Relaxed structures from a DFT study of TiCl4 adsorbed on N/Ti-terminated TiN(100)

They can include metastable forms and reference structures, such as a clean host or a free molecule. Learned potentials proposed many of the starting structures, and made any amorphous part.

A slab (Cl4N48Ti49), relaxed in rev-vdW-DF2 with the first 48 atoms held:
101
Lattice="10.7848 0 0 -4.148 9.9552 0 0 0 25" pbc="T T F"
N 0.01 0 6
Ti 2.084 0.415 6
N 4.158 0.83 6
Ti 6.232 1.244 6
N 8.306 1.659 6
Ti -0.405 2.074 6
N 1.669 2.489 6
Ti 3.743 2.904 6
N 5.817 3.318 6
Ti 7.891 3.733 6
N -0.82 4.148 6
Ti 1.254 4.563 6
N 3.328 4.978 6
Ti 5.402 5.392 6
N 7.476 5.807 6
Ti -1.234 6.222 6
N 0.84 6.637 6
Ti 2.914 7.052 6
N 4.988 7.466 6
Ti 7.062 7.881 6
N -1.649 8.296 6
Ti 0.425 8.711 6
N 2.499 9.126 6
Ti 4.573 9.54 6
Ti 0.01 0 8.115
N 2.084 0.415 8.115
Ti 4.158 0.83 8.115
N 6.232 1.244 8.115
Ti 8.306 1.659 8.115
N -0.405 2.074 8.115
Ti 1.669 2.489 8.115
N 3.743 2.904 8.115
Ti 5.817 3.318 8.115
N 7.891 3.733 8.115
Ti -0.82 4.148 8.115
N 1.254 4.563 8.115
Ti 3.328 4.978 8.115
N 5.402 5.392 8.115
Ti 7.476 5.807 8.115
N -1.234 6.222 8.115
Ti 0.84 6.637 8.115
N 2.914 7.052 8.115
Ti 4.988 7.466 8.115
N 7.062 7.881 8.115
Ti -1.649 8.296 8.115
N 0.425 8.711 8.115
Ti 2.499 9.126 8.115
N 4.573 9.54 8.115
Ti 2.067 0.389 10.223
N 4.156 0.829 10.24
Ti 6.239 1.24 10.209
N 8.307 1.658 10.239
Ti -0.402 2.05 10.219
N 1.67 2.486 10.24
Ti 3.743 2.904 10.214
N 5.817 3.321 10.24
Ti 7.889 3.757 10.219
N -0.82 4.149 10.239
Ti 1.247 4.567 10.209
N 3.331 4.978 10.24
Ti 5.42 5.419 10.223
Ti -1.268 6.244 10.222
N 0.838 6.637 10.239
Ti 2.937 7.059 10.219
Ti 0.402 8.704 10.219
N 2.5 9.126 10.239
Ti 4.607 9.518 10.222
N 7.474 5.817 10.264
N 4.997 7.468 10.264
N -1.659 8.295 10.264
N -4.135 9.946 10.264
Ti 7.062 7.881 10.415
Ti 4.164 0.847 12.228
Ti 8.29 1.665 12.224
Ti 1.683 2.502 12.228
Ti 5.803 3.306 12.228
Ti -0.803 4.142 12.224
Ti 3.322 4.96 12.228
Ti 0.851 6.624 12.224
Ti 2.487 9.139 12.224
N 2.102 0.441 12.334
N -0.409 2.106 12.335
N 7.896 3.701 12.335
N 5.385 5.366 12.334
N -1.212 6.207 12.331
N 2.883 7.044 12.335
N 0.456 8.719 12.335
N 4.55 9.556 12.331
Ti -0.002 0.072 12.371
N 6.231 1.245 12.374
N 3.743 2.904 12.379
N 1.256 4.562 12.374
Ti 7.489 5.735 12.371
Ti 4.916 7.45 12.371
Ti -1.578 8.312 12.371
N 7.062 7.881 12.48
Ti 7.062 7.881 14.434
Cl -0.034 0.224 14.874
Cl 7.522 5.583 14.874
Cl 4.764 7.422 14.875
Cl -1.425 8.342 14.874

A slab (Cl4N48Ti49), relaxed in rev-vdW-DF2 with the first 48 atoms held:
101
Lattice="10.7848 0 0 -4.148 9.9552 0 0 0 25" pbc="T T F"
N 0.01 0 6
Ti 2.084 0.415 6
N 4.158 0.83 6
Ti 6.232 1.244 6
N 8.306 1.659 6
Ti -0.405 2.074 6
N 1.669 2.489 6
Ti 3.743 2.904 6
N 5.817 3.318 6
Ti 7.891 3.733 6
N -0.82 4.148 6
Ti 1.254 4.563 6
N 3.328 4.978 6
Ti 5.402 5.392 6
N 7.476 5.807 6
Ti -1.234 6.222 6
N 0.84 6.637 6
Ti 2.914 7.052 6
N 4.988 7.466 6
Ti 7.062 7.881 6
N -1.649 8.296 6
Ti 0.425 8.711 6
N 2.499 9.126 6
Ti 4.573 9.54 6
Ti 0.01 0 8.115
N 2.084 0.415 8.115
Ti 4.158 0.83 8.115
N 6.232 1.244 8.115
Ti 8.306 1.659 8.115
N -0.405 2.074 8.115
Ti 1.669 2.489 8.115
N 3.743 2.904 8.115
Ti 5.817 3.318 8.115
N 7.891 3.733 8.115
Ti -0.82 4.148 8.115
N 1.254 4.563 8.115
Ti 3.328 4.978 8.115
N 5.402 5.392 8.115
Ti 7.476 5.807 8.115
N -1.234 6.222 8.115
Ti 0.84 6.637 8.115
N 2.914 7.052 8.115
Ti 4.988 7.466 8.115
N 7.062 7.881 8.115
Ti -1.649 8.296 8.115
N 0.425 8.711 8.115
Ti 2.499 9.126 8.115
N 4.573 9.54 8.115
N 0.008 0 10.239
Ti 2.106 0.422 10.219
Ti -0.428 2.067 10.219
N 1.67 2.489 10.239
Ti 3.777 2.881 10.222
Ti 7.873 3.707 10.223
N -0.822 4.148 10.24
Ti 1.261 4.558 10.209
N 3.329 4.976 10.239
Ti 5.405 5.369 10.219
N 7.477 5.805 10.24
Ti -1.235 6.222 10.214
N 0.839 6.639 10.24
Ti 2.911 7.075 10.219
N 4.987 7.468 10.239
Ti 7.054 7.886 10.209
N -1.647 8.296 10.24
Ti 0.442 8.737 10.223
Ti 4.539 9.563 10.222
N 4.167 0.831 10.263
N 8.296 1.658 10.264
N 5.819 3.309 10.264
N 2.496 9.135 10.264
Ti 6.232 1.244 10.415
Ti 1.657 2.502 12.224
Ti -0.814 4.166 12.229
Ti 3.312 4.983 12.224
Ti 7.49 5.82 12.228
Ti 0.825 6.624 12.228
Ti 5.004 7.46 12.224
Ti -1.656 8.278 12.228
Ti -4.127 9.942 12.224
N 2.052 0.407 12.335
N -0.374 2.082 12.336
N 3.72 2.919 12.33
N 7.908 3.76 12.335
N 5.397 5.424 12.335
N 2.918 7.02 12.335
N 0.407 8.684 12.334
N 4.595 9.525 12.331
Ti 4.085 0.813 12.37
Ti 8.377 1.675 12.371
Ti 5.804 3.391 12.37
N 1.253 4.564 12.374
N -1.235 6.222 12.379
N 7.063 7.88 12.374
Ti 2.511 9.053 12.37
N 6.231 1.244 12.48
Ti 6.23 1.244 14.433
Cl 3.931 0.784 14.872
Cl 8.526 1.704 14.877
Cl 5.77 3.542 14.873
Cl 2.541 8.901 14.873

A slab (Cl4N48Ti49), relaxed in rev-vdW-DF2 with the first 48 atoms held:
101
Lattice="10.7848 0 0 -4.148 9.9552 0 0 0 25" pbc="T T F"
N 0.01 0 6
Ti 2.084 0.415 6
N 4.158 0.83 6
Ti 6.232 1.244 6
N 8.306 1.659 6
Ti -0.405 2.074 6
N 1.669 2.489 6
Ti 3.743 2.904 6
N 5.817 3.318 6
Ti 7.891 3.733 6
N -0.82 4.148 6
Ti 1.254 4.563 6
N 3.328 4.978 6
Ti 5.402 5.392 6
N 7.476 5.807 6
Ti -1.234 6.222 6
N 0.84 6.637 6
Ti 2.914 7.052 6
N 4.988 7.466 6
Ti 7.062 7.881 6
N -1.649 8.296 6
Ti 0.425 8.711 6
N 2.499 9.126 6
Ti 4.573 9.54 6
Ti 0.01 0 8.115
N 2.084 0.415 8.115
Ti 4.158 0.83 8.115
N 6.232 1.244 8.115
Ti 8.306 1.659 8.115
N -0.405 2.074 8.115
Ti 1.669 2.489 8.115
N 3.743 2.904 8.115
Ti 5.817 3.318 8.115
N 7.891 3.733 8.115
Ti -0.82 4.148 8.115
N 1.254 4.563 8.115
Ti 3.328 4.978 8.115
N 5.402 5.392 8.115
Ti 7.476 5.807 8.115
N -1.234 6.222 8.115
Ti 0.84 6.637 8.115
N 2.914 7.052 8.115
Ti 4.988 7.466 8.115
N 7.062 7.881 8.115
Ti -1.649 8.296 8.115
N 0.425 8.711 8.115
Ti 2.499 9.126 8.115
N 4.573 9.54 8.115
Ti 2.067 0.389 10.223
N 4.155 0.829 10.24
Ti 6.238 1.239 10.209
N 8.307 1.658 10.239
Ti -0.401 2.051 10.219
N 1.67 2.487 10.24
Ti 3.743 2.903 10.214
N 5.816 3.321 10.24
Ti 7.889 3.758 10.218
N -0.82 4.149 10.239
Ti 1.247 4.567 10.21
N 3.331 4.978 10.24
Ti 5.42 5.419 10.223
Ti -1.268 6.244 10.222
N 0.838 6.637 10.239
Ti 2.936 7.059 10.22
Ti 0.402 8.704 10.219
N 2.5 9.126 10.239
Ti 4.607 9.517 10.222
N 7.474 5.817 10.264
N 4.997 7.467 10.264
N -1.659 8.295 10.263
N -4.135 9.946 10.264
Ti 7.062 7.881 10.416
Ti 4.164 0.847 12.229
Ti 8.29 1.665 12.223
Ti 1.683 2.502 12.229
Ti 5.803 3.305 12.228
Ti -0.803 4.142 12.224
Ti 3.322 4.96 12.228
Ti 0.852 6.624 12.225
Ti 2.487 9.139 12.224
N 2.102 0.441 12.334
N -0.409 2.105 12.336
N 7.896 3.7 12.335
N 5.384 5.366 12.334
N -1.211 6.206 12.33
N 2.883 7.043 12.336
N 0.457 8.719 12.335
N 4.55 9.556 12.332
Ti -0.002 0.072 12.371
N 6.231 1.245 12.374
N 3.743 2.904 12.38
N 1.256 4.562 12.374
Ti 7.489 5.734 12.37
Ti 4.916 7.451 12.371
Ti -1.577 8.311 12.37
N 7.063 7.88 12.48
Ti 7.07 7.878 14.433
Cl -0.017 0.22 14.877
Cl 7.524 5.577 14.871
Cl 4.773 7.424 14.878
Cl -1.413 8.329 14.869
